Relaxed structures: Co4N

In Co4N, one N atom in 8 was replaced by C or P. All runs used one cell of 40 atoms, in which the atoms and the lattice relaxed.

C substituting for N in Co4N (Pm-3m), 1 in 8, spin-polarized, relaxed in r2SCAN:
{"group": "Pm-3m", "cell": {"a": 7.413}, "sites": [["C", "1a", 0, 0, 0], ["Co", "6e", 0, 0, 0.2496], ["Co", "6f", 0.2501, 0.5, 0.5], ["Co", "8g", 0.2492, 0.2492, 0.2492], ["Co", "12h", 0, 0.2499, 0.5], ["N", "1b", 0.5, 0.5, 0.5], ["N", "3c", 0, 0.5, 0.5], ["N", "3d", 0, 0, 0.5]]}

C substituting for N in Co4N (Pm-3m), 1 in 8, spin-polarized, relaxed in PBEsol:
{"group": "Pm-3m", "cell": {"a": 7.342}, "sites": [["C", "1a", 0, 0, 0], ["Co", "6e", 0, 0, 0.2501], ["Co", "6f", 0.25, 0.5, 0.5], ["Co", "8g", 0.2497, 0.2497, 0.2497], ["Co", "12h", 0, 0.2499, 0.5], ["N", "1b", 0.5, 0.5, 0.5], ["N", "3c", 0, 0.5, 0.5], ["N", "3d", 0, 0, 0.5]]}

P substituting for N in Co4N (Pm-3m), 1 in 8, spin-polarized, relaxed in r2SCAN:
{"group": "R3m", "cell": {"a": 10.679, "c": 12.589}, "sites": [["Co", "3a", 0, 0, 0.0014], ["Co", "3a", 0, 0, 0.4908], ["Co", "9b", 0.009, 0.5045, 0.001], ["Co", "9b", 0.0099, 0.505, 0.4922], ["Co", "9b", 0.0769, 0.1537, 0.1721], ["Co", "9b", 0.0828, 0.1655, 0.6611], ["Co", "9b", 0.167, 0.0835, 0.8288], ["Co", "9b", 0.2176, 0.1088, 0.318], ["Co", "18c", 0.0754, 0.4021, 0.1671], ["Co", "18c", 0.0963, 0.4198, 0.6682], ["N", "3a", 0, 0, 0.745], ["N", "9b", 0.0045, 0.5023, 0.2424], ["N", "9b", 0.0199, 0.5099, 0.7539], ["P", "3a", 0, 0, 0.3123]]}

P substituting for N in Co4N (Pm-3m), 1 in 8, spin-polarized, relaxed in PBEsol:
{"group": "R3m", "cell": {"a": 10.577, "c": 12.491}, "sites": [["Co", "3a", 0, 0, 0.0012], ["Co", "3a", 0, 0, 0.4905], ["Co", "9b", 0.0082, 0.5041, 0.492], ["Co", "9b", 0.0092, 0.5046, 0.0011], ["Co", "9b", 0.0772, 0.1544, 0.1734], ["Co", "9b", 0.0817, 0.1633, 0.6582], ["Co", "9b", 0.1683, 0.0842, 0.8271], ["Co", "9b", 0.2183, 0.1091, 0.3173], ["Co", "18c", 0.0787, 0.4032, 0.1684], ["Co", "18c", 0.0947, 0.4171, 0.6687], ["N", "3a", 0, 0, 0.7452], ["N", "9b", 0.0032, 0.5016, 0.2422], ["N", "9b", 0.0214, 0.5107, 0.7529], ["P", "3a", 0, 0, 0.3171]]}
